Relaxed structures from a DFT study of Na on Ga's site in GaAlAs2 (P-4m2)

They can include metastable forms and reference structures, such as a clean host or a free molecule. Learned potentials proposed many of the starting structures, and made any amorphous part.

A periodic cell (Al12As24Ga11Na, charge -2), relaxed in r2SCAN:
48
Lattice="-4.0142 -8.0284 -5.6691 4.0142 -8.0284 5.6691 -8.0284 4.0142 5.6691" pbc="T T T"
Al -2.026 -10.096 -2.801
Al -5.998 -5.963 -2.818
Al -2.016 -5.933 -2.794
As -1.982 -8.012 -1.48
As -1.993 -12.101 -1.414
As -6.017 -8.019 -1.447
As -6.001 -3.981 -1.375
As -1.955 -3.952 -1.382
Ga -3.98 -8.006 -0.056
Ga -0.027 -12.087 0.041
Ga -8.017 -8.033 -0.003
Ga -0.017 -8.027 -0.014
Na -12.009 -4.007 0.003
Ga -8.03 -3.99 -0.018
Ga -3.975 -3.988 0.005
Ga 0.019 -3.973 0.056
As -3.991 -10.005 1.36
As -0.03 -10.04 1.359
As -8.048 -6.016 1.422
As -4.019 -6.018 1.411
As -0.029 -6.024 1.373
As -8.048 -1.995 1.439
As -4.001 -1.987 1.43
As 0.02 -13.937 1.552
As 0.002 -2.111 1.553
Al -5.971 -10.052 2.797
Al -2.008 -10.04 2.82
Al 1.941 -10.026 2.803
Al 1.945 -6.066 2.813
Al -6.036 -6.032 2.829
Al -2.012 -6.031 2.831
Al -6.019 -1.988 2.828
Al -1.99 -2.054 2.866
As -5.875 -12.039 4.116
As 1.92 -8.055 4.133
As -6.062 -8.047 4.233
As -2.057 -8.041 4.24
As -6.026 -4.012 4.234
As -6.018 0.018 4.244
As -2.053 -4.049 4.284
Ga 0.013 -8.05 5.582
Ga -4.057 -8.031 5.66
Ga -4.043 -4.043 5.711
Ga 0.003 -4.036 5.661
As 0.039 -6.071 7.048
As -4.028 -6.053 7.121
As -4.025 -2.009 7.106
Al -1.945 -6.006 8.471

A periodic cell (Al12As24Ga11Na), relaxed in r2SCAN:
48
Lattice="-4.0142 -8.0284 -5.6691 4.0142 -8.0284 5.6691 -8.0284 4.0142 5.6691" pbc="T T T"
Na -4.001 -7.983 -5.386
Al -6.087 -5.982 -2.806
As -1.998 -8.025 -1.461
As -2.003 -12.111 -1.419
As -6.026 -8.027 -1.435
As -6.018 -3.965 -1.393
As -1.975 -3.95 -1.394
Ga -4 -8.023 -0.045
Ga -8.056 -4.004 -0.049
Ga -3.994 -3.994 -0.007
As -4.009 -10.028 1.364
As 0.001 -10.031 1.385
As -8.033 -6.018 1.402
As -4.019 -6.02 1.383
As -0.008 -6.038 1.387
As -8.029 -1.996 1.408
As -4.014 -1.985 1.402
As 0.002 -2.289 1.644
As 0.002 -13.7 1.688
Al -5.989 -10.089 2.801
Al -2.016 -10.04 2.789
Al 1.981 -6.088 2.806
Al -6.024 -6.027 2.8
Al -2.019 -6.028 2.798
Al -6.017 -1.996 2.807
Al -9.994 -6.074 2.865
Al -2.051 -2.044 2.863
Al -9.975 -1.947 2.876
As -5.981 -12.041 4.201
As -6.016 -8.045 4.202
As -2.042 -8.036 4.214
As 1.984 -8.046 4.213
As -6.019 -4.017 4.215
As -6.001 0.011 4.221
As -2.041 -4.062 4.267
Ga -8.018 -8.04 5.602
Ga -4.03 -8.027 5.643
Ga 0.007 -8.036 5.563
Ga -8.023 -4.015 5.622
Ga -0.003 -4.03 5.647
Ga -7.994 0.011 5.632
Ga -4.037 -4.037 5.68
Ga -4.016 -0.016 5.671
As -0.005 -6.053 7.047
As -4.019 -6.046 7.09
As -4.017 -2.025 7.088
Al -6.036 -5.985 8.475
Al -1.98 -5.98 8.482

A periodic cell (Al12As24Ga11Na, atomic moments summing to 1.1 μB), relaxed in r2SCAN:
48
Lattice="-4.0142 -8.0284 -5.6691 4.0142 -8.0284 5.6691 -8.0284 4.0142 5.6691" pbc="T T T"
Na -3.98 -8 -5.412
Al -6.092 -6.006 -2.823
As -1.984 -8.018 -1.456
As -2.011 -12.084 -1.403
As -6.019 -8.034 -1.446
As -6.006 -3.995 -1.422
As -1.974 -3.972 -1.398
Ga -3.994 -8.017 -0.045
Ga -8.043 -4.009 -0.038
Ga -3.996 -4.013 -0.012
As -4.009 -10.016 1.375
As 0.001 -10.008 1.398
As -8.023 -6.023 1.396
As -4.014 -6.024 1.394
As 0.002 -6.027 1.404
As -8.028 -2.007 1.401
As -4.021 -1.994 1.381
As 0.001 -2.295 1.629
As -0.002 -13.73 1.654
Al -6.001 -10.053 2.808
Al -2.015 -10.039 2.802
Al 1.99 -10.02 2.824
Al -6.02 -6.025 2.812
Al -2.012 -6.022 2.812
Al 1.994 -6.045 2.824
Al -6.015 -2.008 2.802
Al -9.99 -6.057 2.866
Al -9.983 -1.958 2.871
Al -2.061 -2.044 2.855
As -5.942 -12.048 4.161
As -6.031 -8.036 4.217
As -2.056 -8.035 4.219
As 1.974 -8.035 4.193
As -6.018 -4.014 4.218
As -5.996 -0.004 4.213
As -2.05 -4.048 4.268
Ga -8.032 -7.996 5.636
Ga -0.001 -8.047 5.563
Ga -8.015 -4 5.645
Ga -7.991 -0.01 5.632
Ga -4.042 -8.028 5.652
Ga -4.046 -4.034 5.693
Ga -0.02 -4.015 5.661
Ga -4.008 -0.015 5.66
As -0.014 -6.055 7.031
As -4.029 -6.045 7.096
As -4.018 -2.015 7.092
Al -1.992 -6.013 8.473

A periodic cell (Al12As24Ga11Na, charge -1, atomic moments summing to 0.6 μB), relaxed in r2SCAN:
48
Lattice="-4.0142 -8.0284 -5.6691 4.0142 -8.0284 5.6691 -8.0284 4.0142 5.6691" pbc="T T T"
Na -4.001 -7.95 -5.519
Al -1.997 -10.092 -2.819
Al -6.07 -5.992 -2.813
As -1.994 -8.033 -1.468
As -2.003 -12.106 -1.437
As -6.031 -8.038 -1.447
As -6.011 -3.983 -1.404
As -1.974 -3.962 -1.404
Ga -4 -8.021 -0.055
Ga -8.045 -4.007 -0.052
Ga -3.991 -4.001 -0.01
As -4.005 -10.026 1.348
As -0.012 -10.039 1.367
As -8.04 -6.023 1.397
As -4.022 -6.025 1.387
As -0.02 -6.032 1.371
As -8.033 -2.005 1.404
As -4.013 -1.996 1.403
As 0 -2.184 1.577
As 0.009 -13.76 1.651
Al -5.983 -10.083 2.789
Al -2.018 -10.046 2.79
Al 1.973 -10.015 2.798
Al 1.965 -6.083 2.797
Al -6.033 -6.034 2.804
Al -2.019 -6.035 2.803
Al -2.024 -2.056 2.85
Al -6.02 -2 2.809
Al -9.986 -1.955 2.876
As -5.937 -12.047 4.152
As -6.03 -8.054 4.201
As 1.942 -8.051 4.162
As -2.051 -8.045 4.21
As -6.024 -4.021 4.214
As -6.016 0.008 4.221
As -2.047 -4.058 4.259
Ga 0.002 -8.053 5.563
Ga -8.035 -8.04 5.62
Ga -4.039 -8.033 5.644
Ga -8.033 -4.015 5.634
Ga -0.002 -4.039 5.641
Ga -4.038 -4.046 5.68
Ga -8.009 0.023 5.665
Ga -4.019 -0.018 5.662
As 0.006 -6.066 7.032
As -4.023 -6.053 7.089
As -4.02 -2.025 7.079
Al -1.969 -5.999 8.471

A periodic cell (Al12As24Ga11Na), relaxed in r2SCAN:
48
Lattice="-4.0142 -8.0284 -5.6691 4.0142 -8.0284 5.6691 -8.0284 4.0142 5.6691" pbc="T T T"
Na -3.92 -7.859 -5.367
Al -6.082 -5.971 -2.817
As -5.999 -8.023 -1.462
As -1.973 -8.014 -1.485
As -1.977 -12.098 -1.442
As -5.999 -3.951 -1.411
As -1.943 -3.933 -1.405
Ga -3.975 -8.018 -0.069
Ga -8.04 -4.016 -0.071
Ga -3.969 -3.991 -0.026
As -3.982 -10.025 1.339
As 0.03 -10.009 1.374
As -8.014 -6.028 1.38
As -3.991 -6.02 1.361
As 0.026 -6.029 1.373
As -8.011 -1.997 1.379
As -3.992 -1.983 1.379
As 0.029 -2.231 1.58
As 0.015 -13.603 1.719
Al -5.967 -10.095 2.767
Al -1.993 -10.029 2.768
Al -9.983 -6.068 2.836
Al -6.001 -6.033 2.771
Al -1.989 -6.022 2.774
Al -5.997 -2.001 2.777
Al -2.014 -2.035 2.825
Al -9.944 -1.926 2.865
As -5.959 -12.052 4.167
As -5.99 -8.052 4.172
As -2.009 -8.027 4.193
As 2.043 -8.041 4.219
As -5.997 -4.021 4.183
As -2.007 -4.05 4.233
As -5.983 0.004 4.193
Ga 0.044 -8.035 5.539
Ga -7.99 -8.01 5.573
Ga -4.004 -8.028 5.614
Ga -7.994 -3.995 5.598
Ga -4.008 -4.035 5.64
Ga 0.023 -4.026 5.623
Ga -7.963 0.023 5.622
Ga -3.995 -0.017 5.638
As 0.02 -6.049 7.02
As -3.989 -6.044 7.054
As -3.992 -2.028 7.053
Al -5.996 -5.969 8.458
Al -1.956 -5.992 8.451
Al -6.011 -2.074 8.46

A periodic cell (Al12As24Ga11Na, charge -1, atomic moments summing to 0.5 μB), relaxed in r2SCAN:
48
Lattice="-4.0142 -8.0284 -5.6691 4.0142 -8.0284 5.6691 -8.0284 4.0142 5.6691" pbc="T T T"
Al -2.037 -10.093 -2.808
Al -6.113 -5.999 -2.771
Al -1.953 -5.966 -2.747
As -2.027 -12.102 -1.418
As -6.044 -8.046 -1.419
As -2.009 -8.036 -1.441
As -6.032 -3.983 -1.372
As -1.978 -3.954 -1.364
Ga -4.015 -8.02 -0.025
Ga -0.016 -8.003 -0.006
Ga -8.074 -4.018 -0.023
Ga -4.005 -4.001 0.019
Ga 0.014 -3.95 0.047
Na 0.01 -15.795 0.192
As -4.016 -10.03 1.374
As -0.022 -10.014 1.399
As -8.061 -6.031 1.424
As -4.038 -6.028 1.415
As -0.031 -6.006 1.394
As -8.051 -2.009 1.426
As -4.024 -1.997 1.432
As -0.012 -2.071 1.537
As -0.013 -13.624 1.758
Al -5.998 -10.096 2.807
Al -2.033 -10.047 2.818
Al 1.969 -10.014 2.83
Al 1.949 -6.09 2.824
Al -6.052 -6.039 2.826
Al -2.028 -6.037 2.826
Al -6.034 -2.002 2.832
Al -2.011 -2.056 2.856
As -5.964 -12.058 4.176
As -6.039 -8.063 4.221
As 1.943 -8.053 4.2
As -2.063 -8.046 4.235
As -6.042 -4.023 4.234
As -6.034 0.001 4.249
As -2.053 -4.055 4.27
Ga -0.009 -8.061 5.587
Ga -8.051 -7.995 5.624
Ga -4.052 -8.033 5.669
Ga -4.048 -4.046 5.69
Ga -0.02 -4.041 5.667
Ga -4.037 -0.026 5.687
As -0.015 -6.069 7.054
As -4.037 -6.05 7.106
As -4.038 -2.035 7.102
Al -1.991 -6.012 8.496

A periodic cell (Al24As48Ga23Na, charge -1, atomic moments summing to 0.5 μB), relaxed in r2SCAN:
96
Lattice="8.0284 0 -11.3381 4.0142 12.0426 -5.6691 8.0284 4.0142 11.3381" pbc="T T T"
Al 10.033 6.013 -14.158
As 10.044 12.073 -12.772
As 14.043 12.054 -12.791
As 10.038 8.016 -12.741
Ga 12.05 12.041 -11.353
Ga 8.024 4.021 -11.287
Ga 8.03 8.04 -11.328
Ga 12.057 8.03 -11.329
As 8.034 6.049 -9.914
As 12.049 6.021 -9.909
As 8.06 10.041 -9.941
As 12.063 10.042 -9.914
As 16.04 14.029 -9.947
As 8.038 2.114 -9.835
Al 6.061 2.069 -8.504
Al 10.01 2.065 -8.5
Al 6.032 6.036 -8.499
Al 10.037 6.032 -8.498
Al 14.069 10.035 -8.499
Al 6.067 10.07 -8.518
Al 10.051 10.051 -8.51
As 6.014 4.045 -7.068
As 10.068 4.045 -7.061
As 6.034 8.048 -7.1
As 10.033 8.05 -7.098
As 14.057 8.032 -7.082
As 6.161 12.03 -7.15
As 14.084 12.048 -7.087
As 10.103 12.05 -7.084
Ga 4.032 0.013 -5.671
Ga 4.019 4.008 -5.663
Ga 8.039 4.027 -5.672
Ga 8.03 8.038 -5.667
Ga 12.035 8.043 -5.678
Ga 12.088 12.048 -5.66
Ga 8.074 12.056 -5.708
Ga 16.085 12.051 -5.658
Ga 12.055 4.036 -5.639
Na 4.008 11.912 -5.566
As 8.035 2.01 -4.258
As 8.056 10.052 -4.253
As 16.053 14.077 -4.26
As 4.025 2.013 -4.246
As 4.01 5.983 -4.231
As 8.029 6.035 -4.243
As 12.036 6.061 -4.248
As 12.061 10.043 -4.24
As 16.061 10.041 -4.238
As 12.046 14.057 -4.236
As 4.028 9.689 -4.017
Al 2.026 1.987 -2.817
Al 6.033 2.006 -2.838
Al 10.04 2.01 -2.84
Al 6.026 6.016 -2.829
Al 10.034 6.026 -2.83
Al 14.023 5.998 -2.819
Al 6.084 10.008 -2.796
Al 10.052 10.035 -2.831
Al 14.058 10.029 -2.814
Al 14.058 14.058 -2.831
Al 18.02 14.055 -2.801
As 13.93 4.005 -1.498
As 1.992 4.008 -1.408
As 6.001 4.01 -1.417
As 9.981 4.016 -1.424
As 6.059 8.001 -1.381
As 10.052 8.031 -1.412
As 14.065 8.022 -1.411
As 10.042 12.045 -1.42
As 14.052 12.051 -1.419
Ga 12.02 4.031 -0.06
Ga 3.996 4.005 0.005
Ga 8 4.012 0
Ga 8.063 8.012 0.03
Ga 12.061 8.025 0.01
Ga 8.011 12.038 -0.029
Ga 12.046 12.061 0.013
As 4.013 2.006 1.431
As 8.039 6.009 1.445
As 12.059 6.017 1.423
As 8.04 10.042 1.42
As 12.05 10.045 1.427
As 12.047 14.061 1.446
Al 6.016 2.013 2.838
Al 6.026 6.019 2.848
Al 10.061 6.02 2.839
Al 10.041 10.039 2.839
Al 9.995 14.083 2.819
As 10.042 12.056 4.236
As 6.032 4.017 4.264
As 10.046 4.02 4.257
As 10.036 8.031 4.253
Ga 12.05 11.974 5.638
Ga 8.039 4.019 5.688
Ga 8.035 8.018 5.689
As 8.028 6.021 7.122

A periodic cell (Al24As48Ga23Na, charge -2), relaxed in r2SCAN:
96
Lattice="8.0284 0 -11.3381 4.0142 12.0426 -5.6691 8.0284 4.0142 11.3381" pbc="T T T"
Al 10.069 9.988 -14.164
As 10.04 12.039 -12.786
As 14.031 12.033 -12.794
As 10.02 8.001 -12.737
Ga 12.038 12.043 -11.358
Ga 8.025 4.031 -11.274
Ga 8.035 8.027 -11.332
Ga 12.045 8.015 -11.338
Ga 8.057 12.044 -11.341
As 8.048 10.026 -9.951
As 12.035 6.015 -9.9
As 8.018 6.062 -9.901
As 12.053 10.034 -9.923
As 16.04 14.016 -9.948
As 8.03 2.146 -9.808
Al 6.052 2.053 -8.489
Al 10.009 2.053 -8.489
Al 6.025 6.047 -8.48
Al 10.023 6.032 -8.489
Al 14.056 10.037 -8.502
Al 6.07 10.069 -8.51
Al 10.038 10.06 -8.52
As 6.163 12.042 -7.18
As 6.003 4.047 -7.069
As 10.066 4.039 -7.055
As 14.048 8.03 -7.086
As 6.007 8.055 -7.08
As 10.02 8.06 -7.105
As 10.093 12.048 -7.077
As 14.086 12.051 -7.091
Ga 4.02 4.019 -5.663
Ga 8.029 4.031 -5.671
Ga 8.014 8.046 -5.668
Ga 12.019 8.051 -5.687
Ga 8.047 12.044 -5.71
Ga 12.085 12.045 -5.668
Ga 16.088 12.048 -5.659
Ga 12.049 4.035 -5.63
Ga 4.015 8.014 -5.611
As 4.031 2.022 -4.278
As 8.028 2.011 -4.257
As 12.032 6.072 -4.256
As 4.004 5.984 -4.232
As 8.013 6.034 -4.237
As 4.017 9.901 -4.15
As 8.023 10.046 -4.241
As 12.047 10.04 -4.239
As 16.059 10.032 -4.236
As 12.046 14.048 -4.237
As 16.07 14.059 -4.244
Al 2.055 1.975 -2.837
Al 6.021 1.998 -2.842
Al 10.035 2.016 -2.843
Al 2.01 6 -2.812
Al 6.007 6.014 -2.817
Al 10.027 6.021 -2.833
Al 14.015 6.005 -2.831
Al 5.993 9.984 -2.827
Al 10.027 10.033 -2.834
Al 14.051 10.026 -2.816
Al 14.065 14.05 -2.835
As 13.899 4.012 -1.529
As 1.983 3.993 -1.412
As 5.99 3.998 -1.415
As 9.979 4.015 -1.412
As 6.056 8.006 -1.381
As 10.041 8.023 -1.412
As 14.065 8.022 -1.408
As 10.031 12.044 -1.422
As 14.047 12.045 -1.416
Ga 3.983 4.001 0.009
Ga 7.99 4.008 0.003
Ga 12.024 4.013 -0.045
Na 16.049 4.023 -0.003
Ga 8.046 8.003 0.033
Ga 12.057 8.021 0.009
Ga 7.992 12.027 -0.033
Ga 12.039 12.053 0.012
As 4.006 1.997 1.43
As 12.058 6.01 1.425
As 8.034 10.034 1.425
As 12.048 10.037 1.432
As 12.046 14.049 1.445
As 8.039 6.001 1.453
Al 6.011 2.013 2.836
Al 6.017 6.014 2.848
Al 10.061 6.013 2.844
Al 10.039 10.046 2.847
Al 9.993 14.07 2.824
As 10.034 8.028 4.25
As 6.025 4.013 4.27
As 10.048 4.01 4.26
As 10.056 12.053 4.251
Ga 8.04 4.012 5.692
Ga 8.031 8.016 5.684
As 8.032 6.018 7.114

A periodic cell (Al24As48Ga23Na), relaxed in r2SCAN:
96
Lattice="8.0284 0 -11.3381 4.0142 12.0426 -5.6691 8.0284 4.0142 11.3381" pbc="T T T"
Al 10.031 6.033 -14.15
Al 10.013 10.049 -14.13
As 10.051 12.079 -12.757
As 14.041 12.057 -12.769
As 10.041 8.024 -12.724
Ga 8.012 4.011 -11.277
Ga 8.029 8.032 -11.327
Ga 12.055 8.038 -11.311
Ga 12.048 12.05 -11.33
As 8.033 2.058 -9.877
As 8.031 6.041 -9.901
As 12.047 6.03 -9.892
As 8.069 10.037 -9.946
As 12.063 10.052 -9.899
As 16.033 14.034 -9.938
Al 9.99 2.05 -8.499
Al 6.076 2.068 -8.503
Al 6.026 6.038 -8.491
Al 10.034 6.03 -8.487
Al 6.068 10.044 -8.532
Al 14.069 10.046 -8.484
Al 10.046 10.055 -8.499
As 6.235 12.041 -7.209
As 6.015 4.041 -7.058
As 10.052 4.034 -7.059
As 6.036 8.045 -7.082
As 14.057 8.043 -7.074
As 10.031 8.05 -7.092
As 10.095 12.053 -7.072
As 14.078 12.057 -7.074
Ga 4.031 0.022 -5.663
Ga 4.013 4.026 -5.656
Ga 8.035 4.031 -5.654
Ga 4.023 7.99 -5.68
Ga 8.037 8.047 -5.658
Ga 12.033 8.059 -5.677
Ga 8.073 12.066 -5.659
Ga 12.05 4.033 -5.64
Ga 12.082 12.06 -5.644
Ga 16.077 12.065 -5.644
As 12.025 6.067 -4.257
As 4.018 2.014 -4.228
As 8.029 2.018 -4.235
As 4.015 5.99 -4.213
As 8.03 6.042 -4.232
As 8.054 10.051 -4.233
As 12.059 10.051 -4.235
As 16.061 10.053 -4.23
As 12.043 14.068 -4.223
As 16.059 14.083 -4.24
As 4.038 9.733 -4.024
Al 1.997 2.04 -2.816
Al 6.022 2.019 -2.814
Al 10.038 2.019 -2.82
Al 6.032 6.034 -2.813
Al 10.037 6.038 -2.819
Al 14.019 6.051 -2.84
Al 6.071 10.014 -2.781
Al 10.056 10.046 -2.818
Al 14.055 10.046 -2.811
Al 14.057 14.069 -2.819
As 13.843 4.03 -1.563
As 1.99 4.031 -1.389
As 5.998 4.024 -1.402
As 9.98 4.029 -1.408
As 6.061 8.012 -1.357
As 10.048 8.041 -1.401
As 14.059 8.044 -1.403
As 10.039 12.053 -1.408
As 14.051 12.06 -1.41
Ga 3.997 4.022 0.02
Ga 8.001 4.025 0.018
Ga 12.011 4.046 -0.015
Ga 8.066 8.024 0.049
Ga 12.055 8.038 0.017
Ga 8.011 12.038 -0.015
Ga 12.046 12.064 0.014
As 4.007 2.02 1.447
As 12.063 6.038 1.438
As 8.042 10.052 1.436
As 12.051 10.055 1.433
As 12.049 14.068 1.444
As 8.04 6.019 1.458
Al 10.046 10.05 2.848
Al 10.004 14.063 2.814
Al 6.016 2.02 2.853
Al 6.028 6.029 2.861
Al 10.06 6.03 2.852
As 6.027 4.025 4.273
As 10.047 4.031 4.268
As 10.039 8.041 4.261
As 10.04 12.059 4.255
Na 12.015 15.885 5.638
Ga 8.038 4.027 5.689
Ga 8.034 8.04 5.688
As 8.022 6.037 7.112

A periodic cell (Al24As48Ga23Na, charge -1, atomic moments summing to 0.5 μB), relaxed in r2SCAN:
96
Lattice="8.0284 0 -11.3381 4.0142 12.0426 -5.6691 8.0284 4.0142 11.3381" pbc="T T T"
Al 10.072 9.983 -14.166
As 10.045 12.025 -12.767
As 14.053 12.013 -12.771
As 10.022 7.998 -12.733
Ga 12.048 8.023 -11.339
Ga 8.036 8.057 -11.338
Ga 12.051 12.045 -11.347
Na 8.027 0.215 -11.175
As 12.05 6.02 -9.907
As 8.03 6.082 -9.899
As 8.046 10.045 -9.928
As 12.056 10.039 -9.919
As 16.062 14.031 -9.924
As 8.033 2.419 -9.626
Al 6.022 6.04 -8.491
Al 10.046 6.026 -8.498
Al 10.044 10.044 -8.514
Al 14.065 10.035 -8.507
Al 6.063 10.078 -8.496
Al 14.059 14.049 -8.503
Al 10.107 2.019 -8.445
As 6.017 8.049 -7.091
As 10.025 8.041 -7.096
As 14.057 8.033 -7.089
As 6.106 12.047 -7.14
As 10.094 12.043 -7.092
As 14.084 12.04 -7.088
As 10.065 4.04 -7.045
As 5.997 4.058 -7.048
Ga 4.03 0.003 -5.67
Ga 8.027 4.022 -5.655
Ga 8.017 8.046 -5.67
Ga 12.034 8.051 -5.689
Ga 8.047 12.028 -5.733
Ga 16.091 12.05 -5.666
Ga 12.079 12.05 -5.678
Ga 4.004 4.029 -5.642
Ga 12.074 4.025 -5.63
Ga 4.028 8.043 -5.626
As 4.047 2.023 -4.271
As 12.029 6.067 -4.263
As 8.038 2.009 -4.248
As 4.015 6.016 -4.233
As 8.029 6.037 -4.24
As 4.023 9.949 -4.158
As 8.027 10.049 -4.243
As 12.053 10.049 -4.249
As 16.067 10.036 -4.248
As 12.051 14.051 -4.237
As 16.079 14.055 -4.242
Al 2.062 1.954 -2.847
Al 6.031 2.004 -2.834
Al 2.015 6.011 -2.828
Al 6.019 6.02 -2.823
Al 10.036 6.02 -2.827
Al 14.027 5.992 -2.845
Al 6.003 9.972 -2.828
Al 10.035 10.028 -2.844
Al 14.059 10.031 -2.837
Al 10.038 14.039 -2.832
Al 14.071 14.044 -2.842
As 13.95 4.027 -1.482
As 2.011 3.991 -1.435
As 6.002 4.012 -1.413
As 9.99 4.013 -1.416
As 6.061 8.003 -1.373
As 10.051 8.03 -1.406
As 14.054 8.024 -1.427
As 10.041 12.031 -1.418
As 14.054 12.04 -1.42
Ga 3.998 4.008 0.006
Ga 8.003 4.008 0.004
Ga 12.03 4.002 -0.045
Ga 8.054 8.006 0.032
Ga 12.061 8.029 0.014
Ga 16.065 8.119 -0.032
Ga 8.023 12.032 -0.01
Ga 12.049 12.059 0.009
As 4.028 1.989 1.41
As 8.043 6.005 1.448
As 12.044 6.012 1.419
As 8.049 10.035 1.428
As 12.05 10.045 1.427
As 12.058 14.055 1.442
Al 6.028 6.016 2.847
Al 10.052 6.009 2.85
Al 10.028 14.074 2.845
Al 13.995 6.05 2.902
Al 10.048 10.049 2.851
As 6.034 4.008 4.257
As 10.046 4.003 4.255
As 10.04 8.032 4.25
As 10.066 12.053 4.258
Ga 8.043 4.013 5.686
Ga 8.037 8.015 5.679
As 8.043 6.022 7.109

A periodic cell (Al12As24Ga11Na), relaxed in HSE06:
48
Lattice="-4.0142 -8.0284 -5.6691 4.0142 -8.0284 5.6691 -8.0284 4.0142 5.6691" pbc="T T T"
Na -4 -7.981 -5.386
Al -6.096 -5.981 -2.801
As -1.992 -8.026 -1.461
As -2.018 -12.119 -1.427
As -6.023 -8.028 -1.438
As -6.003 -3.966 -1.391
As -1.983 -3.941 -1.407
Ga -8.055 -4.007 -0.059
Ga -3.997 -8.015 -0.046
Ga -3.988 -3.997 -0.001
As -4.006 -10.017 1.362
As -0.004 -10.045 1.39
As -8.028 -6.015 1.396
As -4.021 -6.021 1.393
As -0.015 -6.029 1.386
As -8.024 -2.001 1.401
As -4.018 -1.982 1.398
As 0 -13.69 1.699
As 0.004 -2.292 1.65
Al -5.986 -10.094 2.8
Al -2.02 -10.041 2.796
Al 1.98 -6.095 2.8
Al -6.028 -6.028 2.807
Al -2.021 -6.029 2.806
Al -6.018 -1.996 2.808
Al -9.985 -6.076 2.866
Al -2.057 -2.047 2.865
Al -9.966 -1.948 2.877
As -5.987 -12.04 4.203
As -6.019 -8.053 4.197
As -2.054 -8.038 4.22
As 1.992 -8.044 4.215
As -6.015 -4.015 4.217
As -5.999 0.016 4.215
As -2.041 -4.062 4.272
Ga -8.026 -8.044 5.589
Ga -4.04 -8.025 5.648
Ga 0.007 -8.041 5.552
Ga -8.018 -4.018 5.626
Ga -7.999 0.013 5.619
Ga -4.037 -4.035 5.687
Ga -0.007 -4.029 5.658
Ga -4.016 -0.014 5.669
As -0.003 -6.066 7.038
As -4.011 -6.044 7.097
As -4.014 -2.021 7.091
Al -6.033 -5.975 8.471
Al -1.971 -5.974 8.483

A periodic cell (Al12As24Ga11Na, charge -1, net moment 1 μB), relaxed in HSE06:
48
Lattice="-4.0142 -8.0284 -5.6691 4.0142 -8.0284 5.6691 -8.0284 4.0142 5.6691" pbc="T T T"
Na -4 -7.934 -5.524
Al -1.999 -10.098 -2.822
Al -6.086 -5.996 -2.806
As -1.99 -8.039 -1.471
As -2.012 -12.113 -1.443
As -6.028 -8.042 -1.448
As -6.001 -3.985 -1.404
As -1.975 -3.957 -1.409
Ga -3.997 -8.017 -0.055
Ga -8.045 -4.012 -0.059
Ga -3.986 -4.003 -0.006
As -3.998 -10.019 1.347
As -0.013 -10.056 1.367
As -8.04 -6.023 1.394
As -4.02 -6.027 1.393
As -0.024 -6.025 1.363
As -8.027 -2.011 1.397
As -4.012 -1.994 1.401
As -0.003 -2.164 1.571
As 0.009 -13.74 1.673
Al -5.978 -10.085 2.785
Al -2.017 -10.046 2.795
Al 1.973 -10.012 2.798
Al 1.959 -6.088 2.793
Al -6.035 -6.031 2.805
Al -2.015 -6.039 2.809
Al -6.018 -2.002 2.81
Al -2.023 -2.062 2.852
Al -9.969 -1.959 2.883
As -5.941 -12.045 4.15
As -6.031 -8.057 4.193
As 1.948 -8.051 4.161
As -2.06 -8.048 4.218
As -6.025 -4.021 4.217
As -6.015 0.009 4.217
As -2.051 -4.062 4.262
Ga 0.003 -8.056 5.557
Ga -8.039 -8.043 5.605
Ga -4.049 -8.03 5.647
Ga -8.032 -4.02 5.64
Ga -0.006 -4.037 5.645
Ga -4.04 -4.044 5.686
Ga -8.008 0.031 5.664
Ga -4.02 -0.019 5.661
As 0.004 -6.073 7.023
As -4.021 -6.05 7.096
As -4.021 -2.023 7.086
Al -1.965 -5.996 8.471

A periodic cell (Al12As24Ga11Na, charge -2), relaxed in HSE06:
48
Lattice="-4.0142 -8.0284 -5.6691 4.0142 -8.0284 5.6691 -8.0284 4.0142 5.6691" pbc="T T T"
Al -2.023 -10.091 -2.806
Al -5.996 -5.97 -2.821
Al -2.016 -5.943 -2.801
As -1.99 -8.014 -1.468
As -1.992 -12.094 -1.414
As -6.02 -8.023 -1.44
As -6.001 -3.984 -1.385
As -1.963 -3.962 -1.389
Ga -0.023 -12.08 0.041
Ga -8.021 -8.032 0
Ga -3.988 -8.009 -0.046
Ga -0.019 -8.027 -0.009
Na -12.012 -4.009 0.001
Ga -8.027 -3.991 -0.024
Ga -3.98 -3.99 0.004
Ga 0.012 -3.978 0.055
As -3.995 -10.01 1.363
As -0.026 -10.037 1.367
As -8.042 -6.014 1.418
As -4.02 -6.017 1.412
As -0.027 -6.026 1.379
As -8.043 -1.996 1.434
As -4.003 -1.992 1.431
As 0.019 -13.925 1.552
As 0.005 -2.124 1.555
Al -5.974 -10.056 2.801
Al -2.01 -10.037 2.819
Al 1.949 -10.023 2.807
Al 1.953 -6.062 2.813
Al -6.036 -6.031 2.83
Al -2.013 -6.03 2.83
Al -6.02 -1.989 2.831
Al -1.987 -2.051 2.861
As -5.868 -12.04 4.113
As 1.902 -8.049 4.129
As -6.053 -8.045 4.234
As -2.053 -8.038 4.239
As -6.029 -4.013 4.236
As -6.022 0.016 4.248
As -2.047 -4.046 4.278
Ga 0.01 -8.047 5.592
Ga -4.05 -8.029 5.662
Ga -4.038 -4.04 5.703
Ga 0.003 -4.036 5.662
As 0.036 -6.066 7.051
As -4.024 -6.046 7.113
As -4.021 -2.012 7.098
Al -1.947 -6.006 8.475
